Relaxed structures: V5RuSi2

One point defect at a time was put into V5RuSi2: V vacancy (site 2 of 2); Ru vacancy. The perfect cell has 32 atoms. Its lattice was held, and the atoms relaxed.

V5RuSi2 (P-4m2), relaxed in r2SCAN+rVV10:
{"group": "P-4m2", "cell": {"a": 4.634, "c": 4.697}, "sites": [["Ru", "1d", 0, 0, 0.5], ["Si", "2g", 0, 0.5, 0.7578], ["V", "1a", 0, 0, 0], ["V", "4k", 0.2512, 0.5, 0.2488]]}

A neutral V vacancy (site 2 of 2) in V5RuSi2 (P-4m2), 32-atom cell, relaxed in r2SCAN:
31
Lattice="4.6439 4.6439 4.7061 -4.6439 4.6439 -4.7061 -4.6439 -4.6439 4.7061" pbc="T T T"
V -2.328 1.162 -1.17
V -2.328 3.482 -1.17
V -2.309 5.818 -1.153
Si -4.636 2.322 -1.119
V -4.645 0 0.014
V -0.017 4.67 0.019
V -0.017 9.262 0.019
Si -2.322 0.02 1.145
V -5.893 2.322 1.14
Si -2.322 4.624 1.145
Si -6.983 -0.005 1.153
V -3.456 2.322 1.174
V -1.027 2.322 1.186
V -1.171 6.966 1.166
Ru -4.649 0.002 2.354
Ru -0.026 -0.027 2.352
Ru -0.026 4.671 2.352
Si -4.655 -2.322 3.517
V -2.31 -1.178 3.507
V -2.315 1.162 3.533
Si -4.642 2.322 3.542
V -2.315 3.482 3.533
V -2.31 5.822 3.507
Si 0.006 2.322 3.581
V 2.335 3.47 3.553
V -0.001 0 4.72
Si -2.339 0.005 5.859
V -3.476 2.322 5.879
V -1.176 2.322 5.867
V 1.175 2.322 5.86
Ru -0.005 -0.002 7.06

A neutral V vacancy (site 2 of 2) in V5RuSi2 (P-4m2), 32-atom cell, relaxed in PBEsol:
31
Lattice="4.6169 4.6169 4.6904 -4.6169 4.6169 -4.6904 -4.6169 -4.6169 4.6904" pbc="T T T"
V -2.312 1.154 -1.168
V -2.312 3.463 -1.168
V -2.297 5.785 -1.152
Si -4.608 2.308 -1.118
V -4.621 0.001 0.012
V -0.017 4.643 0.017
V -0.017 9.208 0.017
Si -6.945 0.003 1.148
Si -2.31 0.021 1.141
V -5.848 2.308 1.14
Si -2.31 4.596 1.141
V -3.437 2.308 1.17
V -1.017 2.308 1.183
V -1.162 6.925 1.164
Ru -4.623 0.002 2.347
Ru -0.024 -0.023 2.345
Ru -0.024 4.64 2.345
Si -4.627 -2.308 3.512
V -2.297 -1.169 3.495
V -2.302 1.154 3.52
Si -4.613 2.308 3.532
V 2.32 3.448 3.538
V -2.302 3.463 3.52
V -2.297 5.786 3.495
Si 0.004 2.308 3.567
V -0.004 -0.001 4.703
Si -2.328 -0.003 5.839
V 1.163 2.308 5.845
V -3.454 2.308 5.861
V -1.168 2.308 5.851
Ru -0.006 -0.002 7.037

A neutral V vacancy (site 2 of 2) in V5RuSi2 (P-4m2), 32-atom cell, relaxed in r2SCAN+rVV10:
31
Lattice="4.6341 4.6341 4.6973 -4.6341 4.6341 -4.6973 -4.6341 -4.6341 4.6973" pbc="T T T"
V -2.322 1.16 -1.168
V -2.322 3.474 -1.168
V -2.305 5.805 -1.152
Si -4.626 2.317 -1.117
V -4.636 0 0.014
V -0.016 4.659 0.018
V -0.016 9.243 0.018
Si -2.317 0.021 1.143
V -5.881 2.317 1.138
Si -2.317 4.613 1.143
Si -6.97 -0.003 1.151
V -3.45 2.317 1.172
V -1.021 2.317 1.184
V -1.168 6.951 1.164
Ru -4.639 0.002 2.349
Ru -0.025 -0.026 2.348
Ru -0.025 4.66 2.348
Si -4.644 -2.317 3.513
V -2.306 -1.175 3.501
V -2.31 1.16 3.526
Si -4.632 2.317 3.535
V -2.31 3.474 3.526
V 2.329 3.463 3.546
V -2.306 5.809 3.501
Si 0.007 2.317 3.573
V -0.001 0 4.711
Si -2.335 0.003 5.848
V -3.469 2.317 5.868
V -1.172 2.317 5.857
V 1.171 2.317 5.851
Ru -0.005 -0.002 7.047

A neutral Ru vacancy in V5RuSi2 (P-4m2), 32-atom cell, relaxed in r2SCAN:
{"group": "I-4m2", "cell": {"a": 9.288, "c": 9.412}, "sites": [["Ru", "2b", 0, 0, 0.5], ["Ru", "4f", 0, 0.5, 0.0005], ["Si", "8i", 0, 0.2468, 0.3699], ["Si", "8i", 0, 0.2519, 0.8709], ["V", "2c", 0, 0.5, 0.25], ["V", "2d", 0, 0.5, 0.75], ["V", "4e", 0, 0, 0.2334], ["V", "16j", 0.1254, 0.2498, 0.6256], ["V", "16j", 0.1269, 0.251, 0.1258]]}

A neutral Ru vacancy in V5RuSi2 (P-4m2), 32-atom cell, relaxed in PBEsol:
{"group": "I-4m2", "cell": {"a": 9.234, "c": 9.381}, "sites": [["Ru", "2b", 0, 0, 0.5], ["Ru", "4f", 0, 0.5, 0.0006], ["Si", "8i", 0, 0.2468, 0.3702], ["Si", "8i", 0, 0.2513, 0.8712], ["V", "2c", 0, 0.5, 0.25], ["V", "2d", 0, 0.5, 0.75], ["V", "4e", 0, 0, 0.2339], ["V", "16j", 0.1255, 0.2499, 0.6256], ["V", "16j", 0.1266, 0.2509, 0.1258]]}

A neutral Ru vacancy in V5RuSi2 (P-4m2), 32-atom cell, relaxed in r2SCAN+rVV10:
{"group": "I-4m2", "cell": {"a": 9.268, "c": 9.395}, "sites": [["Ru", "2b", 0, 0, 0.5], ["Ru", "4f", 0, 0.5, 0.0005], ["Si", "8i", 0, 0.2468, 0.37], ["Si", "8i", 0, 0.2517, 0.8712], ["V", "2c", 0, 0.5, 0.25], ["V", "2d", 0, 0.5, 0.75], ["V", "4e", 0, 0, 0.2332], ["V", "16j", 0.1253, 0.2498, 0.6257], ["V", "16j", 0.1269, 0.251, 0.1257]]}
